Relaxed point defects in ZnIn2GeN4 (Pmn21)

Each is one defect in a periodic cell, named by the atoms that it adds and removes. Nearby atoms may have rearranged, and its site needn't be the most stable one. Unless it was free, the lattice is the bulk crystal's, which may come from another functional.

Zn in place of one N atom (Ge8In16N31Zn9, charge +5), loosely relaxed in r2SCAN:
64
Lattice="6.7436 5.8126 -5.4572 6.7436 -5.8126 -5.4572 -6.7436 5.8126 -5.4572" pbc="T T T"
N 6.774 4.953 -15.48
Ge 6.728 4.757 -13.623
Zn 3.499 4.998 -13.515
N 8.348 3.967 -13.102
N 5.161 3.947 -13.047
N 3.38 6.834 -12.765
Ge 3.421 0.965 -11.036
In 8.428 3.905 -10.96
In 1.7 3.973 -10.957
Zn 6.742 0.954 -10.896
Ge 10.113 1.041 -10.921
In 5.003 3.858 -10.911
Ge 3.324 6.844 -10.907
In 1.683 9.746 -10.902
N 1.783 1.855 -10.578
N 4.939 1.819 -10.378
N 8.525 1.851 -10.357
N 1.752 7.682 -10.34
N 3.358 5.082 -10.228
N 10.302 -0.624 -10.117
N -0.011 4.936 -10.088
N 6.704 -0.85 -9.996
N 6.723 4.743 -10.038
In 1.724 1.272 -8.611
In -1.682 1.82 -8.281
Ge -0.163 5.031 -8.299
Zn 3.715 5.079 -8.291
In -1.718 7.749 -8.265
Zn 3.41 -0.976 -8.188
In 5.05 1.886 -8.219
In 8.401 1.883 -8.202
Ge 6.719 4.786 -8.18
In 1.68 7.713 -8.204
Ge 6.674 -0.899 -8.126
N 8.326 -1.802 -7.705
N 5.14 -1.823 -7.593
N 5.154 3.938 -7.607
N 8.282 3.942 -7.591
N 6.72 0.81 -7.459
N -0.03 6.613 -7.477
N -0.002 0.717 -7.446
N 3.348 0.941 -7.38
N -0.728 3.593 -7.354
N -3.364 6.726 -7.436
N 3.335 6.727 -7.326
Zn 0.612 2.498 -6.498
Zn 6.649 -4.892 -5.541
In 4.992 -1.816 -5.464
Ge 3.343 1.041 -5.522
Zn 6.726 1.012 -5.473
In 5.093 3.963 -5.467
In -1.695 3.965 -5.373
Zn -0.312 0.669 -5.292
N 1.737 1.965 -4.971
N 4.951 -3.877 -4.936
N -1.837 1.878 -4.852
N 4.911 1.889 -4.939
N 3.313 -0.685 -4.797
N -3.386 5.086 -4.793
In 1.84 4.13 -4.739
Zn 2.959 -0.763 -2.878
In -1.705 1.936 -2.689
In 1.595 1.883 -2.654
N -0.059 0.726 -2.086

Zn in place of one N atom (Ge8In16N31Zn9, charge -1), loosely relaxed in r2SCAN:
64
Lattice="6.7436 5.8126 -5.4572 6.7436 -5.8126 -5.4572 -6.7436 5.8126 -5.4572" pbc="T T T"
Ge 6.722 4.804 -13.652
Zn 3.353 4.935 -13.516
N 8.307 3.915 -13.115
N 5.135 3.998 -13.044
N 3.382 6.806 -12.771
Ge 3.383 0.931 -10.983
In 8.424 3.914 -10.964
Zn 6.717 0.895 -10.914
Ge 10.118 0.977 -10.881
In 5.038 3.885 -10.911
Ge 3.367 6.825 -10.918
In 1.694 9.733 -10.904
In 1.625 3.901 -10.738
N 1.746 1.727 -10.535
N 8.522 1.844 -10.372
N 4.915 1.827 -10.326
N 1.783 7.659 -10.333
N 3.382 5.081 -10.208
N 10.185 -0.676 -10.051
N 6.739 4.853 -10.075
N -0.125 4.983 -10.127
N -0.021 10.652 -10.06
N 6.747 -0.921 -9.987
In 1.772 1.657 -8.348
Zn 3.873 5.05 -8.276
In -1.754 7.776 -8.253
Zn 3.377 -1.016 -8.213
In -1.637 1.897 -8.189
In 5.001 1.859 -8.162
In 8.42 1.885 -8.207
Ge 6.839 4.814 -8.211
Ge -0.16 4.929 -8.213
In 1.625 7.624 -8.178
Ge 6.741 -0.958 -8.127
Zn 1.834 4.012 -7.714
N 5.163 -1.87 -7.619
N 5.319 3.917 -7.598
N -1.698 3.975 -7.623
N 8.374 3.953 -7.608
N 8.313 -1.818 -7.504
N 0.024 0.724 -7.494
N 6.736 0.798 -7.503
N -0.145 6.687 -7.488
N -3.364 6.732 -7.381
N 3.408 0.753 -7.301
N 3.378 6.729 -7.318
Zn 6.681 -4.949 -5.482
In 4.991 -1.867 -5.475
Zn 6.702 0.976 -5.492
In -1.646 3.932 -5.466
In 4.984 3.959 -5.467
Zn 0.028 0.914 -5.448
Ge 3.317 0.961 -5.449
In 1.771 3.95 -5.281
N 4.955 -3.944 -4.9
N -1.78 1.847 -4.891
N 4.891 1.883 -4.939
N 3.315 -0.773 -4.755
N 1.765 1.816 -4.784
N -3.355 5.027 -4.78
Zn 3.34 -0.92 -2.747
In -1.654 1.911 -2.742
In 1.649 1.909 -2.617
N -0.034 0.72 -2.055

Zn in place of one N atom (Ge8In16N31Zn9, charge -3), loosely relaxed in r2SCAN:
64
Lattice="6.7436 5.8126 -5.4572 6.7436 -5.8126 -5.4572 -6.7436 5.8126 -5.4572" pbc="T T T"
Ge 6.679 4.707 -13.665
Zn 3.349 4.954 -13.531
N 8.291 3.844 -13.153
N 5.08 3.915 -13.085
N 3.403 6.857 -12.828
Ge 3.376 0.933 -10.953
In 8.43 3.905 -11.005
Ge 3.415 6.85 -10.975
Zn 6.723 0.907 -10.904
Ge 10.143 0.998 -10.875
In 5.056 3.889 -10.933
In 1.698 9.727 -10.896
In 1.691 3.934 -10.619
N 1.752 1.72 -10.5
N 8.533 1.854 -10.368
N 1.81 7.649 -10.356
N 4.92 1.827 -10.319
N 3.478 5.135 -10.298
N 10.14 -0.683 -10.082
N 6.766 4.834 -10.073
N -0.126 5.003 -10.119
N -0.039 10.625 -10.075
N 6.773 -0.904 -9.975
In -1.767 7.715 -8.277
Zn 3.371 -1.029 -8.208
In 1.613 1.623 -8.247
In -1.547 1.939 -8.152
In 4.939 1.909 -8.155
In 8.417 1.915 -8.215
Ge 6.827 4.825 -8.208
Ge -0.134 4.913 -8.188
Zn 3.699 5.047 -8.238
In 1.667 7.522 -8.191
Ge 6.757 -0.927 -8.112
Zn 1.82 3.956 -7.787
N 5.187 -1.843 -7.618
N -1.743 4.028 -7.634
N 5.306 3.96 -7.615
N 8.361 3.968 -7.596
N 6.715 0.845 -7.52
N -0.144 6.69 -7.473
N 8.316 -1.78 -7.444
N -0.064 0.55 -7.425
N -3.369 6.719 -7.355
N 3.374 0.744 -7.305
N 3.47 6.867 -7.286
Zn 6.696 -4.946 -5.471
In 5.022 -1.884 -5.471
Ge 3.312 0.944 -5.453
Zn 6.716 0.978 -5.506
In -1.618 3.972 -5.488
In 4.949 3.965 -5.501
Zn 0.046 0.904 -5.428
In 1.732 3.9 -5.367
N 4.889 1.875 -4.964
N 4.984 -3.949 -4.857
N -1.747 1.895 -4.921
N 3.322 -0.796 -4.773
N -3.349 5.018 -4.769
N 1.783 1.79 -4.726
Zn 3.306 -0.915 -2.758
In -1.615 1.935 -2.774
In 1.669 1.95 -2.568
N -0.013 0.736 -2.051

Zn in place of one N atom (Ge8In16N31Zn9, charge +2, atomic moments summing to 0.7 μB), loosely relaxed in r2SCAN:
64
Lattice="6.7436 5.8126 -5.4572 6.7436 -5.8126 -5.4572 -6.7436 5.8126 -5.4572" pbc="T T T"
Ge 6.715 4.837 -13.622
Zn 3.39 4.906 -13.648
N 5.134 3.978 -13.041
N 8.318 4.028 -13.04
N 3.359 6.754 -12.8
In 1.595 3.594 -11.211
Ge 3.378 6.789 -10.957
Ge 3.362 0.907 -10.928
Ge 10.121 1.009 -10.923
In 4.98 3.922 -10.89
In 8.476 3.977 -10.879
In 1.658 9.736 -10.914
Zn 6.732 0.956 -10.832
N 4.905 1.838 -10.375
N 8.54 1.882 -10.378
N 1.78 1.726 -10.307
N 1.718 7.57 -10.298
N 10.12 -0.709 -10.205
N 3.155 5.028 -10.237
N 6.706 4.851 -10.058
N -0.026 10.64 -10.034
Zn 1.194 5.623 -9.8
Ge 6.72 -0.995 -8.247
Zn 3.371 -0.919 -8.179
In -1.677 1.874 -8.212
In 5.015 1.884 -8.25
In 8.435 1.892 -8.239
Ge 6.716 4.807 -8.186
Zn -3.362 4.878 -8.179
In 1.664 1.872 -8.143
Zn 3.358 4.87 -8.114
In -1.704 7.717 -8.15
In 1.667 7.792 -8.037
Ge -0.011 4.848 -7.921
N 8.337 -1.916 -7.836
N 5.156 -1.855 -7.652
N 6.737 0.765 -7.587
N -1.597 3.946 -7.592
N 5.133 3.944 -7.628
N 8.311 3.948 -7.618
N -0.026 0.757 -7.494
N 1.588 3.934 -7.503
N -0.027 6.639 -7.39
N 3.38 0.917 -7.339
N -3.388 6.72 -7.336
N 3.358 6.739 -7.335
Zn 6.555 1.256 -5.72
In 5.222 -1.854 -5.473
Zn -0.027 0.877 -5.477
Ge 3.383 0.951 -5.482
In 5.005 3.974 -5.466
Zn 6.716 -4.963 -5.435
In -1.717 3.876 -5.417
In 1.719 3.901 -5.336
N 4.975 -3.942 -4.906
N -1.813 1.791 -4.872
N 1.78 1.774 -4.94
N 4.917 1.884 -4.868
N 3.492 -0.777 -4.762
N -3.394 4.993 -4.76
N -0.028 4.885 -4.644
In 1.655 1.749 -2.816
In -1.678 1.864 -2.703
N -0.02 0.716 -2.013

Zn in place of one N atom (Ge8In16N31Zn9, charge +4, atomic moments summing to 0.6 μB), loosely relaxed in r2SCAN:
64
Lattice="6.7436 5.8126 -5.4572 6.7436 -5.8126 -5.4572 -6.7436 5.8126 -5.4572" pbc="T T T"
N 6.759 4.927 -15.498
Ge 6.77 4.803 -13.64
Zn 3.507 4.959 -13.529
N 5.206 3.954 -13.055
N 8.35 3.958 -13.089
N 3.374 6.79 -12.762
Ge 3.403 0.969 -11.012
In 1.693 3.977 -10.982
Zn 6.736 0.941 -10.913
Ge 10.115 1.031 -10.932
In 5.019 3.876 -10.916
In 8.424 3.901 -10.947
Ge 3.336 6.828 -10.902
In 1.676 9.745 -10.908
N 1.781 1.867 -10.56
N 4.939 1.825 -10.375
N 8.526 1.84 -10.354
N 1.759 7.676 -10.343
N 3.325 -0.717 -10.228
N 3.356 5.067 -10.233
N 10.293 -0.636 -10.125
N -0.009 4.911 -10.077
N 6.689 -0.865 -10.006
N 6.727 4.783 -10.046
In 1.794 1.581 -8.513
In -1.711 1.804 -8.291
Ge -0.059 4.938 -8.258
Zn 3.645 5.023 -8.276
Zn 3.372 -0.96 -8.181
In 5.076 1.875 -8.213
In 8.41 1.868 -8.195
Ge 6.723 4.795 -8.188
In -1.681 7.723 -8.241
In 1.681 7.706 -8.201
Ge 6.678 -0.92 -8.135
N 8.332 -1.818 -7.729
N 5.136 -1.835 -7.6
N 5.16 3.935 -7.614
N 8.289 3.936 -7.604
N 0.023 0.767 -7.479
N 0 6.574 -7.484
N 6.735 0.788 -7.448
N 3.385 0.91 -7.369
N -1.018 3.655 -7.366
N -3.356 6.733 -7.416
N 3.342 6.715 -7.334
Zn 0.534 2.662 -6.581
Zn 6.687 -4.904 -5.509
In 4.993 -1.817 -5.458
Ge 3.329 1.037 -5.516
Zn 6.722 0.985 -5.451
In 5.087 3.947 -5.468
Zn -0.222 0.729 -5.343
In -1.756 3.959 -5.338
N 1.692 1.951 -4.991
N 4.951 -3.891 -4.949
N 4.898 1.88 -4.919
N 3.307 -0.689 -4.785
N -1.827 1.858 -4.845
In 1.832 4.123 -4.806
Zn 3.023 -0.784 -2.843
In -1.693 1.91 -2.683
In 1.611 1.868 -2.683
N -0.038 0.723 -2.066

Zn in place of one N atom (Ge8In16N31Zn9, charge -2, atomic moments summing to 0.6 μB), loosely relaxed in r2SCAN:
64
Lattice="6.7436 5.8126 -5.4572 6.7436 -5.8126 -5.4572 -6.7436 5.8126 -5.4572" pbc="T T T"
Ge 6.698 4.758 -13.658
Zn 3.346 4.944 -13.53
N 8.296 3.886 -13.133
N 5.106 3.959 -13.065
N 3.388 6.83 -12.801
Ge 3.379 0.933 -10.966
In 8.429 3.911 -10.983
Zn 6.721 0.901 -10.906
Ge 10.13 0.99 -10.882
In 5.047 3.888 -10.921
Ge 3.391 6.838 -10.948
In 1.695 9.731 -10.899
In 1.658 3.918 -10.678
N 1.748 1.723 -10.513
N 8.527 1.851 -10.37
N 4.918 1.827 -10.321
N 3.434 5.109 -10.261
N 1.797 7.655 -10.345
N 10.157 -0.681 -10.076
N 6.753 4.842 -10.075
N -0.124 4.995 -10.124
N -0.032 10.639 -10.068
N 6.761 -0.914 -9.981
In 1.699 1.633 -8.294
Zn 3.773 5.053 -8.255
In -1.759 7.747 -8.261
Zn 3.38 -1.025 -8.209
In -1.601 1.915 -8.171
In 4.97 1.884 -8.157
In 8.415 1.903 -8.211
Ge 6.828 4.82 -8.21
Ge -0.14 4.922 -8.201
In 1.647 7.58 -8.184
Ge 6.752 -0.943 -8.119
Zn 1.827 3.972 -7.757
N 5.179 -1.857 -7.618
N 5.307 3.941 -7.609
N -1.716 3.999 -7.63
N 8.365 3.962 -7.602
N 8.316 -1.801 -7.472
N -0.023 0.641 -7.462
N 6.726 0.822 -7.512
N -0.142 6.688 -7.48
N -3.365 6.724 -7.365
N 3.397 0.742 -7.298
N 3.431 6.815 -7.304
Zn 6.687 -4.947 -5.477
In 5.008 -1.875 -5.473
Zn 6.71 0.979 -5.499
In -1.632 3.952 -5.477
In 4.965 3.961 -5.486
Zn 0.038 0.906 -5.438
Ge 3.316 0.95 -5.447
In 1.747 3.916 -5.332
N 4.969 -3.946 -4.876
N -1.762 1.871 -4.91
N 4.89 1.879 -4.947
N 3.321 -0.787 -4.76
N -3.352 5.023 -4.774
N 1.774 1.796 -4.749
In -1.63 1.925 -2.762
Zn 3.323 -0.92 -2.749
In 1.659 1.928 -2.591
N -0.024 0.728 -2.052

Zn in place of one Ge atom (Ge7In16N32Zn9, charge -2), relaxed in r2SCAN:
64
Lattice="6.7436 5.8126 -5.4572 6.7436 -5.8126 -5.4572 -6.7436 5.8126 -5.4572" pbc="T T T"
Ge 6.744 4.832 -13.645
N 5.153 3.973 -13.089
N 8.335 3.973 -13.089
N 3.364 6.716 -12.779
Zn 0.001 0.92 -10.908
Zn 6.743 0.932 -10.901
Ge 3.365 0.982 -10.916
Ge 10.123 0.982 -10.916
In 1.676 3.943 -10.886
In 5.042 3.925 -10.93
In 8.445 3.926 -10.93
Ge 3.38 6.787 -10.914
In 1.712 9.75 -10.906
N 1.782 1.839 -10.352
N 1.806 7.673 -10.353
N 4.927 1.863 -10.321
N 8.561 1.864 -10.322
N 3.378 -0.745 -10.207
N 10.11 -0.745 -10.207
N 0.001 4.909 -10.163
N 3.388 5.058 -10.215
N 6.744 4.867 -10.063
N 0 10.687 -10.061
Ge 6.744 -0.983 -8.189
Zn 3.384 -0.924 -8.18
Zn 10.105 -0.924 -8.18
In -1.683 1.898 -8.174
In 1.685 1.897 -8.174
In 5.052 1.891 -8.17
In 8.436 1.891 -8.171
Zn 0 4.831 -8.175
Ge 6.744 4.83 -8.189
Zn -3.369 4.878 -8.17
Zn 3.37 4.877 -8.17
In -1.647 7.665 -8.181
In 1.648 7.665 -8.181
N 5.161 -1.854 -7.624
N 8.327 -1.853 -7.624
N -1.718 3.911 -7.606
N 1.719 3.91 -7.606
N 5.181 3.968 -7.606
N 8.307 3.968 -7.607
N 0 0.749 -7.491
N 6.744 0.77 -7.525
N 0.001 6.672 -7.411
N 3.38 0.903 -7.322
N -3.38 6.753 -7.327
N 3.381 6.753 -7.327
Zn 0 0.916 -5.453
Zn 6.745 0.902 -5.472
Ge 3.364 0.974 -5.457
In -1.692 3.935 -5.502
In 1.693 3.935 -5.502
In 5.069 -1.869 -5.43
In 5.033 3.937 -5.449
N 4.962 -3.973 -4.895
N -1.783 1.841 -4.879
N 1.784 1.841 -4.88
N 4.938 1.86 -4.895
N 3.356 -0.755 -4.758
N 0.001 4.877 -4.601
In -1.677 1.888 -2.726
In 1.678 1.888 -2.726
N 0.001 0.751 -2.037

Zn in place of one Ge atom (Ge7In16N32Zn9, charge -1, atomic moments summing to 0.8 μB), loosely relaxed in r2SCAN:
64
Lattice="6.7436 5.8126 -5.4572 6.7436 -5.8126 -5.4572 -6.7436 5.8126 -5.4572" pbc="T T T"
Ge 6.744 4.834 -13.65
Zn 3.369 4.891 -13.638
N 5.162 3.963 -13.085
N 8.327 3.963 -13.085
N 3.375 6.73 -12.784
Zn 0.001 0.923 -10.913
Zn 6.743 0.924 -10.884
Ge 3.363 0.982 -10.915
Ge 10.125 0.982 -10.916
In 1.689 3.944 -10.902
In 5.047 3.925 -10.922
In 8.441 3.925 -10.922
Ge 3.381 6.789 -10.915
In 1.704 9.744 -10.907
N 1.782 1.846 -10.353
N 4.933 1.857 -10.328
N 8.554 1.857 -10.329
N 1.798 7.661 -10.348
N 3.368 -0.745 -10.206
N 10.12 -0.745 -10.207
N 3.39 5.06 -10.218
N 0 4.88 -10.145
N 6.744 4.875 -10.063
N 0 10.692 -10.061
Ge 6.744 -0.986 -8.185
Zn 3.376 -0.922 -8.181
In -1.68 1.902 -8.187
In 1.682 1.901 -8.186
In 5.06 1.885 -8.172
In 8.428 1.885 -8.173
Zn 0.001 4.805 -8.18
Ge 6.744 4.832 -8.19
Zn 3.392 4.88 -8.173
In -1.661 7.661 -8.181
In 1.661 7.66 -8.181
N 5.155 -1.849 -7.629
N 8.334 -1.849 -7.629
N -1.716 3.938 -7.603
N 1.717 3.937 -7.603
N 5.182 3.963 -7.609
N 8.307 3.962 -7.609
N 0.001 0.759 -7.494
N 6.744 0.759 -7.508
N 0 6.645 -7.399
N 3.371 0.917 -7.326
N -3.383 6.75 -7.328
N 3.384 6.75 -7.328
Zn 0.001 0.919 -5.453
Zn 6.744 0.897 -5.46
Ge 3.363 0.976 -5.457
In -1.698 3.944 -5.482
In 1.699 3.944 -5.483
In 5.055 -1.869 -5.445
In 5.04 3.932 -5.45
N 4.962 -3.966 -4.896
N 4.946 1.849 -4.891
N -1.784 1.852 -4.888
N 1.784 1.852 -4.889
N 3.354 -0.752 -4.76
N 0 4.879 -4.597
Zn 3.353 -0.932 -2.716
In -1.675 1.889 -2.73
In 1.676 1.889 -2.73
N 0.001 0.754 -2.038

Zn in place of one In atom (Ge8In15N32Zn9, charge -1), loosely relaxed in r2SCAN:
64
Lattice="6.7436 5.8126 -5.4572 6.7436 -5.8126 -5.4572 -6.7436 5.8126 -5.4572" pbc="T T T"
Ge 6.764 4.866 -13.638
N 5.172 3.974 -13.077
N 8.324 3.95 -13.073
N 3.386 6.757 -12.794
Zn 0.032 0.927 -10.868
Zn 6.738 0.904 -10.901
Ge 3.348 0.991 -10.883
Ge 10.113 0.973 -10.913
In 1.693 3.885 -10.851
In 5.045 3.929 -10.913
In 8.439 3.931 -10.912
Ge 3.374 6.787 -10.922
In 1.699 9.747 -10.909
N 1.79 7.659 -10.354
N 1.791 1.832 -10.259
N 4.955 1.847 -10.343
N 8.532 1.848 -10.345
N 3.37 5.06 -10.217
N -0.009 4.883 -10.058
N 6.742 4.884 -10.056
N -0.003 10.681 -10.056
Ge 6.746 -0.982 -8.181
Zn 3.34 -0.862 -8.171
Zn 10.106 -0.916 -8.178
In -1.615 1.874 -8.176
Zn 1.673 1.876 -8.19
In 5.011 1.88 -8.173
In 8.415 1.882 -8.18
Ge 0.016 4.804 -8.185
Ge 6.739 4.839 -8.184
Zn -3.368 4.909 -8.181
Zn 3.34 4.865 -8.174
In -1.675 7.691 -8.181
In 1.67 7.687 -8.186
N 1.573 3.884 -7.663
N 5.153 -1.843 -7.622
N 8.321 -1.843 -7.579
N -1.588 3.964 -7.619
N 5.163 3.967 -7.614
N 8.325 3.967 -7.619
N 0.08 0.786 -7.516
N 6.727 0.76 -7.498
N 0.001 6.55 -7.486
N 3.287 0.984 -7.347
N 3.368 6.736 -7.328
N -3.375 6.754 -7.307
In 5.041 -1.88 -5.456
Zn 0.023 0.922 -5.49
Zn 6.731 0.911 -5.457
Ge 3.344 0.99 -5.488
In -1.697 3.932 -5.454
In 1.69 3.895 -5.515
In 5.041 3.931 -5.449
N 4.947 -3.964 -4.888
N -1.787 1.844 -4.892
N 1.785 1.848 -4.854
N 4.939 1.847 -4.891
N 3.366 -0.745 -4.765
N 3.351 5.049 -4.764
N -3.368 5.054 -4.756
N 0.014 4.862 -4.598
In -1.675 1.878 -2.724
In 1.673 1.892 -2.711
N 0 0.755 -2.012

Ge in place of one N atom (Ge9In16N31Zn8, charge +1, atomic moments summing to 1.4 μB), loosely relaxed in r2SCAN:
64
Lattice="6.7436 5.8126 -5.4572 6.7436 -5.8126 -5.4572 -6.7436 5.8126 -5.4572" pbc="T T T"
Ge 6.688 4.759 -13.641
Zn 3.381 4.926 -13.535
N 8.289 3.924 -13.084
N 5.117 3.935 -13.049
N 3.347 6.779 -12.775
Zn 6.714 0.901 -10.91
Ge 3.381 0.951 -10.926
Ge 10.103 0.98 -10.889
In 1.648 3.949 -10.864
In 5.046 3.889 -10.906
In 8.41 3.912 -10.93
Ge 3.348 6.822 -10.922
In 1.68 9.727 -10.899
N 1.755 1.815 -10.421
N 8.507 1.831 -10.363
N 4.925 1.832 -10.317
N 1.764 7.651 -10.331
N 3.377 5.07 -10.247
N 10.171 -0.707 -10.104
N -0.101 4.931 -10.14
N 6.726 4.858 -10.052
N 6.707 -0.919 -10.008
N -0.019 10.669 -10.045
In 1.663 1.5 -8.303
Ge -0.212 4.91 -8.274
Zn 3.773 5.075 -8.285
Zn 3.357 -1.003 -8.185
In -1.69 1.878 -8.179
In 5.02 1.87 -8.162
In 8.396 1.879 -8.201
Ge 6.795 4.809 -8.19
In 1.636 7.65 -8.178
In -1.754 7.714 -8.218
Ge 6.697 -0.954 -8.136
N 5.133 -1.856 -7.611
N 8.294 -1.845 -7.602
N 5.247 3.934 -7.602
N 8.339 3.945 -7.6
N -1.695 3.962 -7.628
Ge 1.801 3.966 -7.576
N -0.068 0.673 -7.458
N 6.719 0.781 -7.484
N -0.096 6.609 -7.493
N 3.378 0.826 -7.298
N -3.381 6.711 -7.322
N 3.38 6.778 -7.314
Zn 6.67 -4.934 -5.456
In 4.975 -1.897 -5.471
Zn 6.701 0.966 -5.473
In -1.701 3.936 -5.464
In 5.016 3.941 -5.463
Zn -0.02 0.901 -5.426
Ge 3.325 0.95 -5.43
In 1.746 3.881 -5.021
N 4.939 -3.96 -4.881
N -1.805 1.855 -4.892
N 4.891 1.865 -4.909
N 1.751 1.768 -4.77
N 3.323 -0.778 -4.746
N -3.39 5.045 -4.747
Zn 3.309 -0.934 -2.728
In -1.659 1.916 -2.741
In 1.638 1.845 -2.596
N -0.052 0.716 -2.016

Ge in place of one N atom (Ge9In16N31Zn8, charge +3), loosely relaxed in r2SCAN:
64
Lattice="6.7436 5.8126 -5.4572 6.7436 -5.8126 -5.4572 -6.7436 5.8126 -5.4572" pbc="T T T"
Ge 6.709 4.844 -13.615
Zn 3.388 4.911 -13.645
N 5.123 3.985 -13.037
N 8.318 4.046 -13.036
N 3.387 6.779 -12.826
In 1.456 3.555 -11.264
Ge 3.427 6.818 -10.999
Ge 3.341 0.909 -10.929
Ge 10.114 0.997 -10.916
In 4.971 3.9 -10.895
In 8.453 3.985 -10.868
In 1.645 9.747 -10.922
Zn 6.716 0.994 -10.783
N 4.87 1.842 -10.354
N 8.545 1.889 -10.375
N 1.753 1.727 -10.311
N 1.711 7.49 -10.304
N 10.125 -0.719 -10.201
N 3.128 5.074 -10.221
N 6.676 4.853 -10.053
N -0.028 10.628 -10.025
Ge 1.293 5.614 -9.796
Ge 6.713 -0.997 -8.278
Zn 3.367 -0.917 -8.193
In -1.643 1.911 -8.232
In 5 1.886 -8.243
In 8.441 1.899 -8.242
Ge 6.718 4.803 -8.18
Zn -3.335 4.886 -8.186
In 1.665 1.871 -8.142
In -1.716 7.719 -8.141
Zn 3.407 4.86 -8.027
In 1.656 7.812 -7.979
N 8.331 -1.924 -7.87
Ge 0.095 4.928 -7.8
N 5.151 -1.858 -7.686
N -1.506 4.004 -7.664
N 6.739 0.761 -7.623
N 5.151 3.932 -7.604
N 8.324 3.953 -7.619
N -0.026 0.763 -7.496
N 1.637 3.921 -7.467
N 3.377 0.908 -7.34
N -3.395 6.716 -7.333
N -0.043 6.7 -7.314
N 3.358 6.746 -7.334
Zn 6.495 1.203 -5.774
In 5.153 -1.892 -5.52
Zn -0.019 0.872 -5.487
Ge 3.376 0.933 -5.486
In -1.711 3.901 -5.455
Zn 6.695 -4.982 -5.436
In 5.009 3.95 -5.443
In 1.734 3.873 -5.291
N 4.968 -3.955 -4.917
N -1.796 1.822 -4.896
N 1.78 1.752 -4.941
N 4.923 1.849 -4.862
N 3.481 -0.79 -4.763
N -3.397 4.984 -4.775
N -0.022 4.894 -4.673
In 1.651 1.72 -2.829
In -1.677 1.857 -2.725
N -0.028 0.713 -2.013

Ge in place of one N atom (Ge9In16N31Zn8, charge +5), relaxed in r2SCAN:
64
Lattice="6.7436 5.8126 -5.4572 6.7436 -5.8126 -5.4572 -6.7436 5.8126 -5.4572" pbc="T T T"
N 6.745 4.885 -15.466
Ge 6.745 4.813 -13.607
Zn 3.352 4.866 -13.599
N 5.153 3.966 -13.059
N 8.339 3.967 -13.061
N 3.35 6.697 -12.761
In 1.702 3.861 -10.967
Zn 0.002 0.899 -10.884
Ge 3.336 0.957 -10.935
Ge 10.158 0.954 -10.939
In 5.038 3.986 -10.904
In 8.453 3.987 -10.906
Ge 3.287 6.725 -10.909
In 1.714 9.815 -10.828
Zn 6.744 0.94 -10.55
N 4.941 1.853 -10.496
N 8.55 1.851 -10.506
N 1.771 1.838 -10.303
N 1.564 7.516 -10.335
N 3.376 -0.744 -10.163
N 10.12 -0.747 -10.166
N 3.283 5.009 -10.174
N 6.746 4.856 -10.009
Ge 0 6.244 -10.019
In 4.907 1.875 -8.362
In 8.591 1.871 -8.375
Ge 6.746 -0.999 -8.229
Zn 3.398 -0.944 -8.14
In -1.66 1.777 -8.137
In 1.667 1.779 -8.136
Zn -3.391 4.844 -8.144
Zn 3.393 4.845 -8.148
Ge 6.743 4.784 -8.145
N 0.001 6.443 -8.103
In -1.757 7.736 -8.033
In 1.758 7.735 -8.029
N 6.748 0.837 -7.879
Ge 0.001 4.649 -7.693
N 5.186 -1.879 -7.637
N 8.306 -1.88 -7.639
N -1.618 3.878 -7.56
N 1.62 3.879 -7.559
N 8.283 3.847 -7.533
N 5.195 3.859 -7.542
N 0.003 0.706 -7.412
N 3.399 0.886 -7.301
N -3.405 6.669 -7.333
N 3.41 6.671 -7.337
Zn 6.767 2.063 -6.383
In 5.045 -1.952 -5.508
Ge 3.459 0.913 -5.451
Zn 0.003 0.878 -5.405
In 5.039 3.994 -5.378
In -1.769 3.84 -5.342
In 1.773 3.841 -5.341
N 5.183 1.705 -4.879
N -1.892 1.776 -4.863
N 1.896 1.777 -4.86
N 4.977 -3.976 -4.846
N 3.463 -0.804 -4.714
N 0.002 4.801 -4.672
In -1.639 1.817 -2.721
In 1.644 1.816 -2.72
N 0.002 0.691 -1.983

Ge in place of one N atom (Ge9In16N31Zn8, charge +7), loosely relaxed in r2SCAN:
64
Lattice="6.7436 5.8126 -5.4572 6.7436 -5.8126 -5.4572 -6.7436 5.8126 -5.4572" pbc="T T T"
N 6.84 4.99 -15.441
Ge 6.689 4.702 -13.573
Zn 3.482 5.032 -13.505
N 8.355 3.964 -13.103
N 5.128 3.926 -13.039
N 3.37 6.879 -12.756
Ge 3.517 0.987 -11.127
In 1.684 9.691 -10.979
Zn 6.745 0.996 -10.862
Ge 10.078 1.046 -10.871
In 4.997 3.904 -10.891
In 8.405 3.91 -10.947
In 1.71 3.98 -10.898
Ge 3.297 6.849 -10.896
N 1.817 1.847 -10.787
N 4.949 1.853 -10.359
N 8.505 1.876 -10.332
N 1.715 7.67 -10.328
N 3.355 5.106 -10.198
N 10.262 -0.637 -10.102
N 6.72 4.801 -10.056
N 6.683 -0.789 -9.952
N -0.01 4.932 -10.037
In 1.745 0.677 -9.067
Zn 3.434 -1.273 -8.274
Zn 3.699 5.102 -8.257
In -1.668 7.725 -8.306
In -1.641 1.836 -8.208
In 8.341 1.876 -8.188
In 4.909 1.957 -8.202
Ge 6.713 4.793 -8.198
Ge 0.024 4.977 -8.243
In 1.671 7.678 -8.191
Ge 6.634 -0.854 -8.093
N 8.301 -1.741 -7.682
N 5.158 3.977 -7.596
N 8.288 3.957 -7.636
N 5.129 -1.816 -7.537
N 0.063 0.708 -7.5
N -3.297 6.689 -7.512
N 6.588 0.863 -7.441
N 2.893 1.506 -7.354
N -0.035 6.571 -7.435
N 3.324 6.744 -7.278
N -0.223 3.441 -7.249
Ge 1.126 2.13 -6.845
Zn 6.513 -4.876 -5.585
Zn 6.694 0.998 -5.457
Ge 3.313 1.101 -5.477
In 5.076 4.016 -5.471
In 4.99 -1.81 -5.406
In -1.576 3.925 -5.375
Zn -0.299 0.808 -5.084
N 4.886 1.935 -4.971
N 1.61 1.972 -4.995
N 4.921 -3.865 -4.863
N 3.291 -0.645 -4.888
N -1.892 1.913 -4.827
N -3.387 5.097 -4.814
In 1.779 4.116 -4.688
Zn 2.935 -0.751 -2.957
In -1.735 1.939 -2.66
In 1.598 1.921 -2.389
N -0.091 0.734 -2.106
